Relaxed structures from a DFT study of SiF2I2 adsorbed on Si-terminated MnP-type RhSi(011) (axes b < a < c)

They can include metastable forms and reference structures, such as a clean host or a free molecule. Learned potentials proposed many of the starting structures, and made any amorphous part.

A slab (F2I2Rh48Si49), relaxed in rev-vdW-DF2 with the first 48 atoms held:
101
Lattice="13.2151 0 0 -5.5688 11.9845 0 0 0 25" pbc="T T F"
Si 12.645 1.027 6
Si 5.431 1.414 6
Si 7.949 4.023 6
Si 0.735 4.41 6
Si 3.253 7.019 6
Si 9.255 7.406 6
Si -1.443 10.016 6
Si 4.559 10.403 6
Rh 10.353 0.718 6.726
Rh 1.421 2.201 6.726
Rh 5.657 3.714 6.726
Rh 9.94 5.197 6.726
Rh 0.961 6.71 6.726
Rh 5.244 8.194 6.726
Rh -3.735 9.707 6.726
Rh 0.548 11.19 6.726
Rh 3.475 0.243 6.992
Rh 7.711 1.756 6.992
Rh -1.221 3.239 6.992
Rh 3.015 4.752 6.992
Rh 7.298 6.235 6.992
Rh -1.681 7.748 6.992
Rh 2.602 9.231 6.992
Rh 6.838 10.744 6.992
Si 3.701 2.543 7.718
Si 9.702 2.93 7.718
Si -0.995 5.539 7.718
Si 5.006 5.926 7.718
Si 7.524 8.535 7.718
Si 0.31 8.922 7.718
Si 2.828 11.531 7.718
Si -4.386 11.918 7.718
Si 0.161 2.173 8.795
Si 6.162 2.559 8.795
Si 8.68 5.169 8.795
Si 1.466 5.556 8.795
Si 3.984 8.165 8.795
Si -3.23 8.552 8.795
Si -0.712 11.161 8.795
Si 5.289 11.548 8.795
Rh 6.848 0.35 9.521
Rh 11.084 1.863 9.521
Rh 2.152 3.346 9.521
Rh 6.388 4.859 9.521
Rh -2.544 6.343 9.521
Rh 1.692 7.856 9.521
Rh 5.975 9.339 9.521
Rh -3.004 10.852 9.521
Rh 4.222 1.395 9.725
Rh 8.443 2.921 9.727
Rh -0.475 4.392 9.731
Rh 3.75 5.909 9.734
Rh 8.047 7.389 9.735
Rh -0.951 8.909 9.731
Rh 3.344 10.385 9.733
Rh 7.569 11.908 9.73
Si 9.13 0.71 10.479
Si 1.927 1.091 10.476
Si 4.442 3.687 10.518
Si 10.448 4.082 10.487
Si -0.264 6.7 10.482
Si 5.752 7.076 10.484
Si 8.253 9.697 10.482
Si 1.033 10.076 10.518
Si 5.629 0.484 11.649
Si -2.363 9.802 11.648
Si 11.718 0.814 11.661
Si 0.928 3.478 11.656
Si 7.018 3.809 11.661
Si 9.452 6.472 11.665
Si 2.329 6.793 11.652
Si 4.75 9.468 11.658
Rh 3.325 0.197 12.248
Rh 7.733 1.6 12.262
Rh -1.369 3.184 12.272
Rh 3.031 4.588 12.278
Rh 7.149 6.18 12.275
Rh -1.666 7.594 12.271
Rh 2.447 9.173 12.272
Rh 6.849 10.583 12.265
Rh 0.726 1.184 12.504
Rh 9.246 4.182 12.512
Rh 0.328 5.647 12.506
Rh 4.547 7.18 12.507
Rh 8.857 8.651 12.508
Rh 4.163 11.645 12.506
Rh 5.04 2.652 12.592
Rh -0.153 10.191 12.603
Si 9.956 1.969 13.049
Si 2.707 2.369 13.043
Si 5.248 4.982 13.049
Si 0.575 7.943 13.033
Si 6.547 8.357 13.042
Si -4.144 10.959 13.029
Si 1.879 11.347 13.027
Si -1.972 5.36 13.054
I 5.845 1.845 15.543
I -1.267 10.066 15.498
F 2.735 0.922 16.286
Si 4.193 0.319 16.51
F 4.411 0.195 18.082

A slab (F2I2Rh48Si49), relaxed in rev-vdW-DF2 with the first 48 atoms held:
101
Lattice="13.2151 0 0 -5.5688 11.9845 0 0 0 25" pbc="T T F"
Si 12.645 1.027 6
Si 5.431 1.414 6
Si 7.949 4.023 6
Si 0.735 4.41 6
Si 3.253 7.019 6
Si 9.255 7.406 6
Si -1.443 10.016 6
Si 4.559 10.403 6
Rh 10.353 0.718 6.726
Rh 1.421 2.201 6.726
Rh 5.657 3.714 6.726
Rh 9.94 5.197 6.726
Rh 0.961 6.71 6.726
Rh 5.244 8.194 6.726
Rh -3.735 9.707 6.726
Rh 0.548 11.19 6.726
Rh 3.475 0.243 6.992
Rh 7.711 1.756 6.992
Rh -1.221 3.239 6.992
Rh 3.015 4.752 6.992
Rh 7.298 6.235 6.992
Rh -1.681 7.748 6.992
Rh 2.602 9.231 6.992
Rh 6.838 10.744 6.992
Si 3.701 2.543 7.718
Si 9.702 2.93 7.718
Si -0.995 5.539 7.718
Si 5.006 5.926 7.718
Si 7.524 8.535 7.718
Si 0.31 8.922 7.718
Si 2.828 11.531 7.718
Si -4.386 11.918 7.718
Si 0.161 2.173 8.795
Si 6.162 2.559 8.795
Si 8.68 5.169 8.795
Si 1.466 5.556 8.795
Si 3.984 8.165 8.795
Si -3.23 8.552 8.795
Si -0.712 11.161 8.795
Si 5.289 11.548 8.795
Rh 6.848 0.35 9.521
Rh 11.084 1.863 9.521
Rh 2.152 3.346 9.521
Rh 6.388 4.859 9.521
Rh -2.544 6.343 9.521
Rh 1.692 7.856 9.521
Rh 5.975 9.339 9.521
Rh -3.004 10.852 9.521
Rh 4.217 1.397 9.733
Rh 8.442 2.919 9.73
Rh -0.474 4.391 9.725
Rh 3.747 5.918 9.727
Rh 8.044 7.388 9.73
Rh -0.946 8.905 9.734
Rh 3.351 10.386 9.734
Rh 7.569 11.905 9.731
Si 9.126 0.709 10.483
Si 1.907 1.088 10.517
Si 4.435 3.706 10.479
Si 10.446 4.087 10.476
Si -0.254 6.683 10.519
Si 5.752 7.079 10.487
Si 8.255 9.695 10.482
Si 1.056 10.072 10.484
Si 11.725 0.814 11.648
Si 0.932 3.482 11.649
Si 5.624 0.48 11.659
Si 7.022 3.811 11.661
Si 9.447 6.476 11.656
Si 2.322 6.806 11.66
Si 4.756 9.469 11.665
Si -2.367 9.79 11.652
Rh -1.371 3.193 12.248
Rh 3.321 0.185 12.271
Rh 7.723 1.596 12.266
Rh 3.038 4.597 12.261
Rh 7.15 6.181 12.272
Rh -1.664 7.585 12.279
Rh 2.454 9.176 12.276
Rh 6.854 10.591 12.272
Rh 5.037 2.658 12.506
Rh 9.245 4.181 12.504
Rh 4.55 7.179 12.512
Rh 8.847 8.644 12.507
Rh -0.148 10.178 12.507
Rh 4.162 11.647 12.508
Rh 0.721 1.204 12.601
Rh 0.345 5.649 12.594
Si 9.944 1.972 13.03
Si 2.753 2.359 13.025
Si 5.26 4.966 13.049
Si -1.988 5.365 13.041
Si 0.552 7.98 13.049
Si -4.121 10.941 13.034
Si 1.852 11.354 13.042
Si 6.547 8.357 13.054
I -0.401 1.076 15.515
I 1.154 4.833 15.532
F 11.255 3.925 16.275
Si -0.505 3.319 16.508
F -0.292 3.212 18.082

A slab (F2I2Rh48Si49), relaxed in rev-vdW-DF2 with the first 48 atoms held:
101
Lattice="13.2151 0 0 -5.5688 11.9845 0 0 0 25" pbc="T T F"
Si 12.645 1.027 6
Si 5.431 1.414 6
Si 7.949 4.023 6
Si 0.735 4.41 6
Si 3.253 7.019 6
Si 9.255 7.406 6
Si -1.443 10.016 6
Si 4.559 10.403 6
Rh 10.353 0.718 6.726
Rh 1.421 2.201 6.726
Rh 5.657 3.714 6.726
Rh 9.94 5.197 6.726
Rh 0.961 6.71 6.726
Rh 5.244 8.194 6.726
Rh -3.735 9.707 6.726
Rh 0.548 11.19 6.726
Rh 3.475 0.243 6.992
Rh 7.711 1.756 6.992
Rh -1.221 3.239 6.992
Rh 3.015 4.752 6.992
Rh 7.298 6.235 6.992
Rh -1.681 7.748 6.992
Rh 2.602 9.231 6.992
Rh 6.838 10.744 6.992
Si 3.701 2.543 7.718
Si 9.702 2.93 7.718
Si -0.995 5.539 7.718
Si 5.006 5.926 7.718
Si 7.524 8.535 7.718
Si 0.31 8.922 7.718
Si 2.828 11.531 7.718
Si -4.386 11.918 7.718
Si 0.161 2.173 8.795
Si 6.162 2.559 8.795
Si 8.68 5.169 8.795
Si 1.466 5.556 8.795
Si 3.984 8.165 8.795
Si -3.23 8.552 8.795
Si -0.712 11.161 8.795
Si 5.289 11.548 8.795
Rh 6.848 0.35 9.521
Rh 11.084 1.863 9.521
Rh 2.152 3.346 9.521
Rh 6.388 4.859 9.521
Rh -2.544 6.343 9.521
Rh 1.692 7.856 9.521
Rh 5.975 9.339 9.521
Rh -3.004 10.852 9.521
Rh 4.224 1.398 9.727
Rh 8.443 2.921 9.735
Rh -0.473 4.392 9.73
Rh 3.747 5.914 9.73
Rh 8.043 7.387 9.732
Rh -0.95 8.911 9.725
Rh 3.342 10.385 9.734
Rh 7.572 11.903 9.733
Si 9.126 0.708 10.484
Si 1.928 1.089 10.479
Si 4.432 3.705 10.487
Si 10.449 4.081 10.483
Si -0.259 6.701 10.475
Si 5.75 7.078 10.482
Si 8.265 9.678 10.517
Si 1.035 10.076 10.519
Si 9.449 6.481 11.649
Si -2.368 9.803 11.649
Si 5.63 0.479 11.66
Si 11.717 0.807 11.659
Si 0.933 3.479 11.662
Si 7.019 3.808 11.665
Si 2.327 6.802 11.656
Si 4.742 9.469 11.652
Rh -1.659 7.592 12.248
Rh 3.325 0.197 12.26
Rh 7.724 1.597 12.276
Rh -1.371 3.181 12.266
Rh 3.028 4.593 12.271
Rh 7.153 6.184 12.271
Rh 2.447 9.177 12.279
Rh 6.851 10.579 12.272
Rh 0.724 1.192 12.506
Rh 5.029 2.656 12.512
Rh 9.245 4.187 12.508
Rh 0.332 5.651 12.503
Rh 4.547 7.171 12.506
Rh 4.159 11.644 12.507
Rh 8.87 8.65 12.599
Rh -0.155 10.183 12.595
Si 9.952 1.969 13.042
Si 2.723 2.367 13.05
Si -1.966 5.354 13.029
Si 0.571 7.947 13.042
Si 6.526 8.363 13.032
Si -4.152 10.979 13.026
Si 1.871 11.353 13.05
Si 5.256 4.964 13.054
I 9.23 7.593 15.513
I -1.229 10.578 15.526
F -0.745 7.368 16.277
Si -1.904 8.437 16.507
F -2.091 8.591 18.08

A slab (F2I2Rh48Si49), relaxed in rev-vdW-DF2 with the first 48 atoms held:
101
Lattice="13.2151 0 0 -5.5688 11.9845 0 0 0 25" pbc="T T F"
Si 12.645 1.027 6
Si 5.431 1.414 6
Si 7.949 4.023 6
Si 0.735 4.41 6
Si 3.253 7.019 6
Si 9.255 7.406 6
Si -1.443 10.016 6
Si 4.559 10.403 6
Rh 10.353 0.718 6.726
Rh 1.421 2.201 6.726
Rh 5.657 3.714 6.726
Rh 9.94 5.197 6.726
Rh 0.961 6.71 6.726
Rh 5.244 8.194 6.726
Rh -3.735 9.707 6.726
Rh 0.548 11.19 6.726
Rh 3.475 0.243 6.992
Rh 7.711 1.756 6.992
Rh -1.221 3.239 6.992
Rh 3.015 4.752 6.992
Rh 7.298 6.235 6.992
Rh -1.681 7.748 6.992
Rh 2.602 9.231 6.992
Rh 6.838 10.744 6.992
Si 3.701 2.543 7.718
Si 9.702 2.93 7.718
Si -0.995 5.539 7.718
Si 5.006 5.926 7.718
Si 7.524 8.535 7.718
Si 0.31 8.922 7.718
Si 2.828 11.531 7.718
Si -4.386 11.918 7.718
Si 0.161 2.173 8.795
Si 6.162 2.559 8.795
Si 8.68 5.169 8.795
Si 1.466 5.556 8.795
Si 3.984 8.165 8.795
Si -3.23 8.552 8.795
Si -0.712 11.161 8.795
Si 5.289 11.548 8.795
Rh 6.848 0.35 9.521
Rh 11.084 1.863 9.521
Rh 2.152 3.346 9.521
Rh 6.388 4.859 9.521
Rh -2.544 6.343 9.521
Rh 1.692 7.856 9.521
Rh 5.975 9.339 9.521
Rh -3.004 10.852 9.521
Rh 4.223 1.396 9.733
Rh 8.441 2.917 9.725
Rh -0.479 4.393 9.729
Rh 3.748 5.916 9.728
Rh 8.046 7.388 9.739
Rh -0.949 8.912 9.733
Rh 3.35 10.383 9.731
Rh 7.569 11.907 9.731
Si 9.127 0.709 10.474
Si 1.927 1.084 10.485
Si 4.431 3.705 10.475
Si 10.425 4.082 10.521
Si -0.265 6.7 10.481
Si 5.753 7.076 10.488
Si 8.252 9.7 10.483
Si 1.058 10.072 10.489
Si 7.03 3.796 11.644
Si 5.626 0.467 11.662
Si 11.713 0.808 11.667
Si 0.921 3.466 11.658
Si 9.455 6.459 11.655
Si 2.329 6.804 11.661
Si 4.754 9.459 11.661
Si -2.37 9.792 11.665
Rh 3.324 0.179 12.266
Rh 7.721 1.584 12.251
Rh -1.376 3.183 12.262
Rh 3.023 4.583 12.254
Rh 7.151 6.161 12.288
Rh -1.668 7.579 12.273
Rh 2.455 9.171 12.276
Rh 6.846 10.58 12.274
Rh 0.723 1.176 12.512
Rh 5.028 2.646 12.493
Rh 0.344 5.649 12.501
Rh 4.552 7.169 12.514
Rh 8.848 8.637 12.497
Rh -0.146 10.168 12.511
Rh 4.149 11.632 12.487
Rh 9.241 4.184 12.622
Si 2.721 2.355 13.04
Si 5.238 4.949 13.031
Si -1.935 5.351 13.043
Si 0.56 7.954 13.043
Si 6.546 8.353 13.049
Si -4.14 10.947 13.042
Si 9.953 1.948 13.064
Si 1.85 11.349 13.063
I 8.169 4.764 15.258
I 10.402 1.415 16.108
F -2.029 4.579 16.712
Si 9.842 3.723 16.773
F 9.351 3.726 18.288
